Relaxed structures from a DFT study of the hcp Ru(0001) / Y-terminated C15 Al2Y(111) junction

They can include metastable forms and reference structures, such as a clean host or a free molecule. Learned potentials proposed many of the starting structures, and made any amorphous part.

The stack (Al9Ru19Y6), relaxed in r2SCAN under constraints:
34
Lattice="5.4813 0 0 -2.7407 4.747 0 0 0 34" pbc="T T F"
Ru 0 1.582 6.5
Ru 2.741 1.582 6.5
Ru -1.37 3.956 6.5
Ru 1.37 3.956 6.5
Ru 0 0 8.616
Ru 2.741 0 8.616
Ru -1.37 2.373 8.616
Ru 1.37 2.373 8.616
Ru 0 1.584 10.731
Ru 2.746 1.585 10.729
Ru -1.368 3.951 10.731
Ru 1.373 3.955 10.732
Ru 1.371 2.402 12.83
Ru 0.025 4.733 12.829
Ru 2.718 4.733 12.828
Ru -1.37 2.372 12.859
Ru 0.023 1.566 14.898
Ru 2.72 1.567 14.898
Ru -1.369 3.982 14.897
Y 1.37 3.953 15.883
Al -1.369 2.373 16.91
Y 1.371 0.791 17.525
Al 4.111 0.803 19.286
Al -0.009 3.16 19.284
Al 2.751 3.159 19.285
Y 1.372 0.792 20.946
Al 1.371 3.957 21.551
Y -1.369 2.375 22.15
Al 0.002 0.002 23.855
Al 2.742 0.002 23.855
Al 1.372 2.375 23.855
Y -1.369 2.375 25.562
Al 1.372 0.793 26.138
Y 1.372 3.957 26.714

The stack (Al9Ru19Y6), relaxed in r2SCAN under constraints:
34
Lattice="5.4813 0 0 -2.7407 4.747 0 0 0 34" pbc="T T F"
Ru 0 1.582 6.5
Ru 2.741 1.582 6.5
Ru -1.37 3.956 6.5
Ru 1.37 3.956 6.5
Ru 0 0 8.616
Ru 2.741 0 8.616
Ru -1.37 2.373 8.616
Ru 1.37 2.373 8.616
Ru 0.002 1.581 10.735
Ru 2.743 1.576 10.729
Ru -1.364 3.959 10.727
Ru 1.368 3.957 10.729
Ru 0 0.031 12.825
Ru -1.343 2.357 12.824
Ru 1.344 2.357 12.824
Ru 0 4.745 12.867
Ru 2.742 1.585 14.894
Ru -1.372 3.952 14.895
Ru 1.374 3.953 14.897
Y 0.001 1.579 15.885
Al 2.742 3.161 16.929
Y 0.001 4.742 17.501
Al 1.381 2.374 19.271
Al 4.104 2.374 19.271
Al 2.743 4.732 19.272
Y 0.001 4.742 20.928
Al 0.002 1.577 21.539
Y 2.743 3.159 22.13
Al 1.372 0.785 23.832
Al 4.113 0.785 23.832
Al 0.002 3.159 23.832
Y 2.742 3.159 25.54
Al 0.002 4.741 26.115
Y 0.002 1.576 26.691

The stack (Al9Ru19Y6), relaxed in r2SCAN under constraints:
34
Lattice="5.4813 0 0 -2.7407 4.747 0 0 0 34" pbc="T T F"
Ru 0 1.582 6.5
Ru 2.741 1.582 6.5
Ru -1.37 3.956 6.5
Ru 1.37 3.956 6.5
Ru 0 0 8.616
Ru 2.741 0 8.616
Ru -1.37 2.373 8.616
Ru 1.37 2.373 8.616
Ru 0.002 1.581 10.734
Ru 2.743 1.575 10.728
Ru -1.363 3.959 10.727
Ru 1.367 3.957 10.728
Ru 0 0.031 12.82
Ru -1.342 2.357 12.82
Ru 1.344 2.357 12.82
Ru 0 4.746 12.878
Ru 2.742 1.587 14.895
Ru -1.374 3.952 14.895
Ru 1.375 3.953 14.897
Y 0.001 1.58 15.871
Al 2.741 3.162 16.945
Y 0 4.744 17.485
Al 0.001 0.034 19.239
Al -1.338 2.352 19.238
Al 1.34 2.352 19.237
Y 0.001 4.745 20.897
Al 2.742 3.163 21.486
Y 0.001 1.582 22.105
Al 2.742 1.581 23.792
Al -1.369 3.955 23.792
Al 1.372 3.955 23.792
Y 0.001 1.581 25.5
Al 0.001 4.746 26.076
Y 2.742 3.164 26.652

The stack (Al9Ru19Y6), relaxed in r2SCAN under constraints:
34
Lattice="5.4813 0 0 -2.7407 4.747 0 0 0 34" pbc="T T F"
Ru 0 1.582 6.5
Ru 2.741 1.582 6.5
Ru -1.37 3.956 6.5
Ru 1.37 3.956 6.5
Ru 0 0 8.616
Ru 2.741 0 8.616
Ru -1.37 2.373 8.616
Ru 1.37 2.373 8.616
Ru 0.002 1.587 10.693
Ru 2.743 1.582 10.742
Ru -1.366 3.955 10.694
Ru 1.37 3.955 10.694
Ru 2.74 0.014 12.847
Ru 1.383 2.362 12.846
Ru 4.099 2.363 12.845
Ru 0.001 0.003 12.888
Ru 2.74 3.139 14.95
Ru 1.393 0.806 14.953
Ru 4.088 0.806 14.951
Y 0 3.166 15.949
Al -0.001 0.002 16.963
Y 2.741 1.585 17.568
Al 0 1.576 19.328
Al -1.379 3.964 19.328
Al 1.379 3.964 19.328
Y 2.739 1.587 20.993
Al -0.001 3.169 21.593
Y 0 0.005 22.193
Al 2.74 0.005 23.899
Al -1.371 2.379 23.899
Al 1.369 2.379 23.899
Y -0.001 0.005 25.607
Al 2.74 1.588 26.183
Y -0.001 3.17 26.759

One of the parted halves (Ru20), relaxed in r2SCAN with the first 8 atoms held:
20
Lattice="5.4813 0 0 -2.7407 4.747 0 0 0 34" pbc="T T F"
Ru 0 1.582 6.5
Ru 2.741 1.582 6.5
Ru -1.37 3.956 6.5
Ru 1.37 3.956 6.5
Ru 0 0 8.616
Ru 2.741 0 8.616
Ru -1.37 2.373 8.616
Ru 1.37 2.373 8.616
Ru 0.006 1.579 10.732
Ru 2.746 1.58 10.732
Ru -1.365 3.953 10.732
Ru 1.376 3.953 10.732
Ru 0.001 0 12.866
Ru 2.742 0 12.866
Ru -1.369 2.374 12.865
Ru 1.371 2.373 12.866
Ru 0.006 1.579 14.896
Ru 2.74 1.581 14.897
Ru -1.369 3.96 14.896
Ru 1.375 3.956 14.895

One of the parted halves (Al9Y6), relaxed in r2SCAN with the first 6 atoms held:
15
Lattice="5.4813 0 0 -2.7407 4.747 0 0 0 34" pbc="T T F"
Al 0.002 0.002 23.855
Al 2.742 0.002 23.855
Al 1.372 2.375 23.855
Y -1.369 2.375 25.562
Al 1.372 0.793 26.138
Y 1.372 3.957 26.714
Y 1.372 3.962 16.482
Al -1.37 2.377 16.851
Y 1.372 0.794 17.643
Al 4.113 0.801 19.253
Al -0.004 3.165 19.253
Al 2.748 3.165 19.253
Y 1.373 0.795 21.003
Al 1.373 3.959 21.558
Y -1.369 2.376 22.131

One of the parted halves (Al9Y6, net moment 0.1 μB), relaxed in r2SCAN with the first 6 atoms held:
15
Lattice="5.4813 0 0 -2.7407 4.747 0 0 0 34" pbc="T T F"
Al 0.002 0.002 23.855
Al 2.742 0.002 23.855
Al 1.372 2.375 23.855
Y -1.369 2.375 25.562
Al 1.372 0.793 26.138
Y 1.372 3.957 26.714
Y 1.371 3.962 16.461
Al -1.37 2.378 16.867
Y 1.37 0.795 17.631
Al 4.111 0.801 19.244
Al -0.005 3.167 19.244
Al 2.746 3.166 19.243
Y 1.372 0.796 20.991
Al 1.372 3.959 21.552
Y -1.37 2.375 22.131
